Relaxed point defects in Ca2As (I4/mmm)

Each is one defect in a periodic cell, named by the atoms that it adds and removes. Nearby atoms may have rearranged, and its site needn't be the most stable one. Unless it was free, the lattice is the bulk crystal's, which may come from another functional.

One Ca vacancy (As18Ca35), relaxed in r2SCAN+rVV10:
53
Lattice="6.7934 6.7934 7.8772 6.7934 -6.7934 7.8772 27.1737 0 15.7545" pbc="T T T"
Ca 4.496 0.018 2.828
As 9.016 -0.035 5.773
Ca 8.843 -2.56 7.877
Ca 11.212 -0.079 7.877
Ca 6.793 -0.017 7.877
Ca 9.027 2.264 7.877
Ca 6.793 4.546 7.877
As 9.016 -0.035 9.982
As 13.587 -0.005 9.97
As 9.016 4.564 9.982
As 9.164 -4.529 10.109
Ca 11.29 2.264 10.634
Ca 15.884 2.264 10.634
Ca 11.29 -2.282 10.705
Ca 15.884 -2.282 10.705
Ca 13.587 -4.529 12.914
Ca 18.083 0.018 12.927
Ca 13.587 0.096 12.907
Ca 13.587 4.433 12.907
As 15.958 2.264 13.522
As 15.81 -2.229 13.65
As 20.38 -2.259 13.662
As 20.38 2.264 13.654
Ca 20.38 -4.529 15.754
Ca 18.006 -2.185 15.754
Ca 22.755 -2.185 15.754
Ca 20.38 -0.037 15.754
Ca 15.637 0.296 15.754
Ca 25.124 0.296 15.754
Ca 18.165 2.264 15.754
Ca 22.596 2.264 15.754
Ca 20.38 4.566 15.754
As 20.38 -2.259 17.847
As 24.951 -2.229 17.859
As 20.38 2.264 17.855
As 24.803 2.264 17.987
Ca 27.174 -4.529 18.595
Ca 22.677 0.018 18.582
Ca 27.174 0.096 18.602
Ca 27.174 4.433 18.602
Ca 24.877 -2.282 20.804
Ca 29.471 -2.282 20.804
Ca 24.877 2.264 20.875
Ca 29.47 2.264 20.875
As 31.596 -4.529 21.4
As 27.174 -0.005 21.539
As 31.744 -0.035 21.527
As 31.744 4.564 21.527
Ca 31.917 -2.56 23.632
Ca 29.548 -0.079 23.632
Ca 31.733 2.264 23.632
As 31.744 -0.035 25.736
Ca 36.264 0.018 28.681

Ge in place of one As atom (As49Ca100Ge, charge -1), relaxed in r2SCAN+rVV10:
150
Lattice="0 0 -15.7545 -11.3224 -11.3224 -7.8772 -11.3224 11.3224 -7.8772" pbc="T T T"
Ca -15.854 -2.26 -26.448
Ca -15.854 2.26 -26.448
As -18.075 0 -25.758
Ca -20.397 0 -23.655
Ca -13.591 -6.79 -23.643
Ca -15.855 -4.527 -23.636
Ca -18.117 -2.26 -23.645
Ca -13.586 -2.266 -23.638
Ca -15.847 0 -23.636
Ca -18.117 2.26 -23.645
Ca -13.586 2.267 -23.639
Ca -15.854 4.528 -23.637
Ca -13.59 6.791 -23.643
As -9.042 -9.042 -21.537
As -13.583 -4.527 -21.515
As -9.06 -4.527 -21.516
As -18.108 0.001 -21.517
As -13.583 0.001 -21.519
As -9.061 0.001 -21.518
As -13.583 4.528 -21.517
As -9.061 4.528 -21.516
As -9.042 9.043 -21.537
Ca -11.322 -6.798 -20.816
Ca -15.855 -2.266 -20.821
Ca -11.322 -2.262 -20.821
Ca -15.855 2.266 -20.82
Ca -11.322 2.262 -20.821
Ca -11.322 6.798 -20.816
Ca -9.108 -9.107 -18.586
Ca -13.582 -4.532 -18.57
Ca -9.061 -4.532 -18.572
Ca -4.53 -4.53 -18.584
Ca -18.117 0.001 -18.579
Ca -13.587 0 -18.582
Ca -9.057 0 -18.581
Ca -4.527 0 -18.578
Ca -13.582 4.533 -18.572
Ca -9.062 4.533 -18.571
Ca -4.53 4.531 -18.583
Ca -9.109 9.108 -18.586
As -11.323 -6.753 -17.88
As -6.792 -6.792 -17.883
As -15.849 -2.263 -17.881
As -11.322 -2.256 -17.88
As -6.796 -2.263 -17.881
As -15.849 2.263 -17.88
As -11.323 2.257 -17.88
As -6.797 2.263 -17.881
As -11.323 6.753 -17.88
As -6.793 6.793 -17.884
Ca -11.323 -9.076 -15.776
Ca -13.583 -6.795 -15.767
Ca -9.062 -6.795 -15.767
Ca -15.85 -4.532 -15.759
Ca -11.322 -4.524 -15.759
Ca -6.795 -4.532 -15.76
Ca -18.113 -2.268 -15.765
Ca -13.589 -2.263 -15.76
Ca -9.056 -2.263 -15.76
Ca -4.532 -2.268 -15.765
Ca -20.377 0 -15.762
Ca -15.853 0 -15.76
Ca -11.322 0 -15.759
Ca -6.792 0 -15.76
Ca -2.268 0 -15.762
Ca -18.113 2.268 -15.765
Ca -13.588 2.263 -15.76
Ca -9.056 2.264 -15.761
Ca -4.532 2.269 -15.765
Ca -15.85 4.533 -15.758
Ca -11.322 4.525 -15.758
Ca -6.795 4.533 -15.759
Ca -13.582 6.795 -15.768
Ca -9.062 6.796 -15.768
Ca -11.323 9.076 -15.776
As -2.28 -2.28 -13.66
As -2.28 2.28 -13.66
As -11.322 -6.785 -13.64
As -6.791 -6.79 -13.642
As -15.849 -2.261 -13.638
As -11.322 -2.261 -13.641
As -6.794 -2.262 -13.639
As -15.849 2.262 -13.638
As -11.322 2.261 -13.641
As -6.794 2.262 -13.638
As -11.322 6.786 -13.64
As -6.791 6.792 -13.642
Ca -9.063 -9.063 -12.939
Ca -13.587 -4.533 -12.943
Ca -9.056 -4.533 -12.942
Ca -4.523 -4.523 -12.946
Ca -18.12 0 -12.941
Ca -13.584 0 -12.944
Ca -9.059 0 -12.945
Ca -4.523 0 -12.94
Ca 0.001 0.001 -12.938
Ca -13.588 4.533 -12.944
Ca -9.056 4.533 -12.944
Ca -4.523 4.523 -12.948
Ca -9.063 9.064 -12.941
Ca -11.322 -6.794 -10.703
Ca -6.792 -6.792 -10.708
Ca -11.322 -2.265 -10.704
Ca -6.79 -2.26 -10.694
Ca -2.215 -2.214 -10.709
Ca -2.214 2.216 -10.709
Ca -11.322 2.265 -10.704
Ca -6.79 2.26 -10.694
Ca -11.322 6.795 -10.702
Ca -6.792 6.792 -10.706
As -9.054 -9.054 -10.004
As -13.586 -4.526 -10.004
As -9.06 -4.526 -10.003
As -4.531 -4.53 -10.006
As -13.579 0 -10.003
As -9.067 0 -10.003
As -4.57 -0.001 -10.003
Ge -0.001 0 -10.013
As -13.586 4.526 -10.004
As -9.059 4.526 -10.004
As -4.53 4.53 -10.007
As -9.054 9.054 -10.005
Ca -11.322 -9.055 -7.884
Ca -9.054 -6.791 -7.888
Ca -11.323 -4.53 -7.883
Ca -6.79 -4.527 -7.881
Ca -9.059 -2.266 -7.883
Ca -4.528 -2.26 -7.89
Ca -11.322 0 -7.881
Ca -6.797 0 -7.881
Ca -2.248 0 -7.901
Ca -9.058 2.266 -7.884
Ca -4.528 2.261 -7.89
Ca -11.322 4.531 -7.884
Ca -6.79 4.528 -7.882
Ca -9.054 6.791 -7.889
Ca -11.322 9.056 -7.885
As -4.531 -4.531 -5.765
As -4.536 0.001 -5.762
As -4.531 4.532 -5.764
As 0 0.001 -5.73
Ca -6.799 -6.799 -5.069
Ca -6.789 -2.267 -5.066
Ca -2.258 -2.259 -5.063
Ca -6.788 2.266 -5.067
Ca -2.258 2.259 -5.063
Ca -6.799 6.799 -5.07
Ca 0 0.001 -2.807
As -2.269 -2.269 -2.127
As -2.269 2.269 -2.127

One interstitial H atom (As18Ca36H, atomic moments summing to 0.3 μB), loosely relaxed in r2SCAN+rVV10:
55
Lattice="-6.7934 -6.7934 -7.8772 -6.7934 6.7934 -7.8772 6.7934 -6.7934 -7.8772" pbc="T T T"
Ca -4.527 -4.527 -18.674
Ca -4.532 -9.05 -18.594
Ca -9.048 -4.529 -18.572
As -6.784 -6.785 -17.88
As -2.277 -6.783 -17.885
As -6.782 -2.276 -17.885
As -2.276 -2.274 -17.881
Ca -0.022 -11.323 -15.755
Ca -2.293 -9.05 -15.762
Ca -4.528 -6.756 -15.768
Ca -0.022 -6.782 -15.763
Ca -6.748 -4.527 -15.752
Ca -2.312 -4.529 -15.752
Ca -9.04 -2.276 -15.765
Ca -4.529 -2.301 -15.77
Ca -0.023 -2.277 -15.764
Ca -11.324 -0.014 -15.75
Ca -6.767 -0.01 -15.762
Ca -2.295 -0.008 -15.761
H -4.529 -4.527 -15.117
As -6.786 -6.786 -13.639
As -2.273 -6.784 -13.635
As -6.785 -2.27 -13.635
As -2.273 -2.27 -13.638
Ca -0.014 -9.054 -12.954
Ca -9.054 -4.529 -12.953
Ca -9.045 -0.006 -12.954
Ca -4.528 -9.056 -12.936
Ca -4.529 -4.528 -12.857
Ca -0.005 -4.53 -12.95
Ca -4.529 -0.005 -12.938
Ca -0.014 -0.005 -12.949
Ca -6.793 -6.789 -10.698
Ca -2.268 -6.786 -10.692
Ca 2.263 -6.798 -10.717
Ca -6.791 -2.268 -10.691
Ca -2.266 -2.269 -10.696
Ca -6.806 2.265 -10.695
As -4.531 -4.531 -9.967
As 0.005 -4.532 -10.008
As 4.523 -4.53 -10.009
As -4.53 -0.001 -9.999
As -4.53 4.527 -9.999
Ca -2.249 -4.532 -7.878
Ca 2.265 -4.529 -7.886
Ca -4.532 -2.254 -7.873
Ca 0.025 -2.258 -7.884
Ca -2.247 0.012 -7.884
Ca -4.531 2.266 -7.883
As -4.53 -4.528 -5.8
As 0.001 -4.529 -5.759
As 4.526 -4.528 -5.757
As -4.531 0.007 -5.766
As -4.53 4.525 -5.766
Ca -2.252 -2.259 -5.07

One interstitial H atom (As50Ca100H, charge +1), relaxed in r2SCAN+rVV10:
151
Lattice="0 0 -15.7545 -11.3224 -11.3224 -7.8772 -11.3224 11.3224 -7.8772" pbc="T T T"
Ca -15.849 -2.264 -26.446
Ca -20.369 2.265 -26.449
Ca -15.849 2.265 -26.445
As -18.122 -0.003 -25.747
Ca -11.32 -9.059 -23.627
Ca -13.587 -6.791 -23.627
Ca -15.85 -4.529 -23.629
Ca -11.325 -4.529 -23.629
Ca -18.114 -2.265 -23.629
Ca -13.587 -2.262 -23.628
Ca -20.375 -0.004 -23.627
Ca -15.853 0.002 -23.628
Ca -11.321 0.002 -23.628
Ca -18.121 2.265 -23.629
Ca -13.587 2.264 -23.628
Ca -15.853 4.526 -23.628
Ca -11.321 4.526 -23.628
Ca -13.587 6.79 -23.627
Ca -11.324 9.057 -23.628
As -9.059 -9.059 -21.509
As -13.587 -4.531 -21.509
As -9.06 -4.533 -21.507
As -18.123 -0.002 -21.508
As -13.587 -0.002 -21.508
As -9.049 -0.002 -21.508
As -13.586 4.53 -21.508
As -9.05 4.53 -21.509
As -9.06 9.061 -21.508
Ca -11.323 -6.795 -20.81
Ca -15.85 -2.263 -20.811
Ca -11.323 -2.263 -20.811
Ca -20.372 2.264 -20.808
Ca -15.85 2.264 -20.81
Ca -11.324 2.264 -20.81
Ca -15.851 6.791 -20.809
Ca -11.324 6.791 -20.81
Ca -13.587 -4.518 -18.574
Ca -9.051 -4.523 -18.57
Ca -4.528 -4.53 -18.568
Ca -18.116 0.002 -18.569
Ca -13.587 0.002 -18.569
Ca -9.059 0.001 -18.569
Ca -4.531 -0.002 -18.565
Ca -13.588 4.527 -18.569
Ca -9.06 4.527 -18.569
Ca -4.531 4.53 -18.566
Ca -13.588 9.047 -18.572
Ca -9.051 9.051 -18.57
As -11.35 -6.82 -17.857
As -6.799 -6.792 -17.87
As -15.856 -2.271 -17.871
As -11.323 -2.27 -17.871
As -6.792 -2.262 -17.874
As -15.854 2.262 -17.87
As -11.323 2.263 -17.87
As -6.791 2.264 -17.871
As -11.322 6.797 -17.869
As -6.792 6.789 -17.873
Ca -11.281 -9.059 -15.757
Ca -13.587 -6.754 -15.759
Ca -15.856 -4.525 -15.75
Ca -6.792 -4.528 -15.751
Ca -18.117 -2.265 -15.751
Ca -13.587 -2.271 -15.752
Ca -9.056 -2.264 -15.752
Ca -4.527 -2.265 -15.751
Ca -20.381 0 -15.75
Ca -15.85 -0.003 -15.75
Ca -11.324 -0.002 -15.75
Ca -6.793 0.001 -15.751
Ca -18.114 2.264 -15.751
Ca -13.587 2.264 -15.751
Ca -9.06 2.264 -15.752
Ca -4.532 2.264 -15.75
Ca -15.85 4.53 -15.751
Ca -11.324 4.531 -15.751
Ca -6.793 4.528 -15.752
Ca -13.587 6.799 -15.751
Ca -9.057 6.793 -15.751
Ca -11.318 9.053 -15.751
Ca -9.053 -6.79 -15.75
Ca -11.318 -4.525 -15.749
Ca -2.265 -0.004 -15.749
As -11.361 -6.835 -13.647
As -6.8 -6.793 -13.631
As -15.851 -2.271 -13.632
As -11.32 -2.272 -13.632
As -6.789 -2.261 -13.63
As -2.263 -2.262 -13.632
As -15.851 2.265 -13.631
As -11.32 2.267 -13.632
As -6.79 2.266 -13.632
As -2.263 2.265 -13.634
As -11.319 6.802 -13.631
As -6.79 6.791 -13.63
Ca -13.587 -4.523 -12.931
Ca -9.048 -4.521 -12.934
Ca -18.114 0.001 -12.933
Ca -13.586 0.001 -12.932
Ca -9.059 0 -12.933
Ca -4.528 0.001 -12.932
Ca -0.001 0 -12.932
Ca -18.114 4.528 -12.933
Ca -13.587 4.528 -12.932
Ca -9.059 4.528 -12.933
Ca -4.528 4.528 -12.933
Ca -9.048 9.049 -12.933
Ca -13.587 9.05 -12.93
Ca -11.322 -6.793 -10.688
Ca -6.794 -6.796 -10.691
Ca -11.325 -2.264 -10.691
Ca -6.801 -2.271 -10.692
Ca -11.326 2.264 -10.691
Ca -6.807 2.264 -10.696
Ca -2.264 2.264 -10.717
Ca -11.325 6.792 -10.691
Ca -6.801 6.799 -10.693
Ca -11.322 11.32 -10.687
As -9.064 -9.061 -9.993
As -13.589 -4.535 -9.994
As -9.063 -4.534 -9.996
As -4.532 -4.525 -9.992
As -13.588 -0.002 -9.993
As -9.054 -0.002 -9.993
As -4.503 0.025 -9.98
As -0.026 0.025 -9.978
As -13.587 4.53 -9.993
As -9.054 4.531 -9.993
As -4.505 4.504 -9.981
As -9.063 9.06 -9.996
H -2.264 2.264 -8.042
Ca -9.059 -6.796 -7.874
Ca -6.796 -4.53 -7.873
Ca -9.059 -2.267 -7.874
Ca -4.533 -2.27 -7.874
Ca -6.799 -0.005 -7.874
Ca -2.264 -0.041 -7.88
Ca -9.053 2.263 -7.873
Ca -4.57 2.264 -7.885
Ca -6.799 4.532 -7.874
Ca -9.059 6.793 -7.872
As -4.528 -4.521 -5.754
As -4.487 0.039 -5.77
As -0.037 0.037 -5.77
As -4.488 4.489 -5.773
Ca -6.802 -2.274 -5.057
Ca -6.8 2.264 -5.055
Ca -6.803 6.802 -5.057
Ca -2.264 2.264 -4.999
As -2.265 -2.261 -2.116
As -2.266 2.263 -2.104

One interstitial H atom (As50Ca100H, charge -1), relaxed in r2SCAN+rVV10:
151
Lattice="0 0 -15.7545 -11.3224 -11.3224 -7.8772 -11.3224 11.3224 -7.8772" pbc="T T T"
Ca -20.377 -2.264 -26.449
Ca -15.851 -2.264 -26.446
Ca -15.85 2.264 -26.444
As -18.116 0.007 -25.751
As -18.074 4.568 -25.735
Ca -11.326 -9.064 -23.629
Ca -13.592 -6.799 -23.632
Ca -15.851 -4.529 -23.631
Ca -11.326 -4.529 -23.63
Ca -18.11 -2.259 -23.631
Ca -13.592 -2.26 -23.631
Ca -20.377 0.006 -23.628
Ca -15.851 0.014 -23.631
Ca -11.325 0.005 -23.629
Ca -18.112 2.273 -23.631
Ca -13.59 2.272 -23.63
Ca -15.85 4.516 -23.615
Ca -11.326 4.534 -23.631
Ca -13.569 6.792 -23.609
Ca -11.327 9.052 -23.631
As -9.056 -9.055 -21.507
As -13.586 -4.529 -21.51
As -9.057 -4.53 -21.506
As -18.117 0.004 -21.509
As -13.586 0.003 -21.509
As -9.054 -0.005 -21.507
As -13.604 4.545 -21.513
As -9.062 4.528 -21.509
As -9.063 9.059 -21.509
Ca -11.325 -6.793 -20.811
Ca -15.852 -2.265 -20.816
Ca -11.325 -2.265 -20.811
Ca -15.852 2.256 -20.812
Ca -11.32 2.265 -20.811
Ca -11.312 6.793 -20.811
Ca -13.586 -9.054 -18.569
Ca -9.067 -9.065 -18.57
Ca -13.585 -4.529 -18.568
Ca -9.059 -4.529 -18.566
Ca -4.528 -4.53 -18.637
Ca -22.636 0.006 -18.569
Ca -18.116 -0.005 -18.569
Ca -13.587 -0.004 -18.568
Ca -9.067 0.006 -18.57
Ca -4.529 0.001 -18.565
Ca -13.587 4.529 -18.564
Ca -9.055 4.528 -18.571
Ca -4.529 4.528 -18.569
As -11.314 -6.793 -17.873
As -15.851 -2.264 -17.876
As -11.316 -2.264 -17.873
As -6.758 -2.299 -17.856
As -15.851 2.265 -17.874
As -11.324 2.267 -17.873
As -6.795 2.259 -17.874
As -11.321 6.793 -17.872
As -6.794 6.793 -17.874
Ca -11.32 -9.051 -15.751
Ca -13.585 -6.788 -15.754
Ca -9.054 -6.788 -15.754
Ca -15.851 -4.529 -15.753
Ca -11.316 -4.529 -15.751
Ca -18.118 -2.27 -15.754
Ca -13.585 -2.27 -15.754
Ca -9.054 -2.27 -15.753
Ca -20.383 -0.007 -15.752
Ca -15.851 -0.007 -15.753
Ca -11.321 -0.007 -15.751
Ca -6.79 -0.008 -15.753
Ca -2.268 -0.009 -15.754
Ca -18.116 2.259 -15.753
Ca -13.587 2.259 -15.753
Ca -9.055 2.259 -15.751
Ca -4.53 2.25 -15.752
Ca -15.852 4.522 -15.753
Ca -11.322 4.528 -15.753
Ca -6.788 4.524 -15.754
Ca -13.582 6.794 -15.753
Ca -9.054 6.793 -15.753
Ca -11.321 9.06 -15.753
Ca -6.811 -4.528 -15.737
Ca -4.531 -2.252 -15.735
H -4.529 -4.529 -15.423
As -11.319 -6.793 -13.631
As -6.776 -6.774 -13.636
As -15.852 -2.263 -13.631
As -11.32 -2.263 -13.631
As -6.779 -2.28 -13.635
As -2.284 -2.282 -13.635
As -15.852 2.267 -13.629
As -11.326 2.269 -13.63
As -6.795 2.262 -13.631
As -2.264 2.261 -13.632
As -11.324 6.795 -13.629
As -6.795 6.794 -13.633
Ca -13.588 -9.054 -12.935
Ca -9.06 -9.058 -12.935
Ca -13.588 -4.529 -12.938
Ca -9.068 -4.529 -12.934
Ca -4.53 -4.528 -12.908
Ca -18.115 -0.004 -12.936
Ca -13.588 -0.004 -12.937
Ca -9.06 0.001 -12.934
Ca -4.53 0.009 -12.935
Ca 0.001 -0.001 -12.935
Ca -13.584 4.527 -12.939
Ca -9.056 4.53 -12.934
Ca -4.529 4.53 -12.938
Ca -9.055 9.057 -12.933
Ca -11.326 -6.794 -10.694
Ca -6.795 -6.795 -10.688
Ca -11.326 -2.264 -10.693
Ca -6.794 -2.264 -10.687
Ca -2.263 -2.263 -10.688
Ca -11.314 2.258 -10.694
Ca -6.794 2.269 -10.691
Ca -11.322 6.793 -10.689
Ca -6.795 6.793 -10.692
As -9.057 -9.058 -9.996
As -13.586 -4.53 -9.997
As -9.058 -4.53 -9.995
As -4.529 -4.53 -9.987
As -13.585 0.005 -9.997
As -9.056 -0.002 -9.996
As -4.528 -0.001 -9.997
As 0 -0.002 -9.996
As -9.063 4.527 -9.996
As -4.528 4.528 -9.999
As -13.621 4.563 -9.979
As -9.065 9.056 -9.997
Ca -9.059 -6.796 -7.876
Ca -6.798 -4.529 -7.876
Ca -9.059 -2.263 -7.875
Ca -4.529 -2.257 -7.876
Ca -6.793 0.005 -7.875
Ca -2.265 0.006 -7.875
Ca -9.059 2.271 -7.874
Ca -4.529 2.271 -7.876
Ca -6.795 4.534 -7.877
Ca -9.065 6.793 -7.874
As -4.529 -4.528 -5.775
As -4.528 -0.002 -5.751
As -0.001 -0.001 -5.751
As -4.53 4.529 -5.754
Ca -6.798 -6.797 -5.061
Ca -6.795 -2.262 -5.061
Ca -2.26 -2.26 -5.06
Ca -6.792 2.269 -5.059
Ca -6.793 6.793 -5.061
As -2.306 -2.307 -2.102
As -2.264 2.256 -2.119
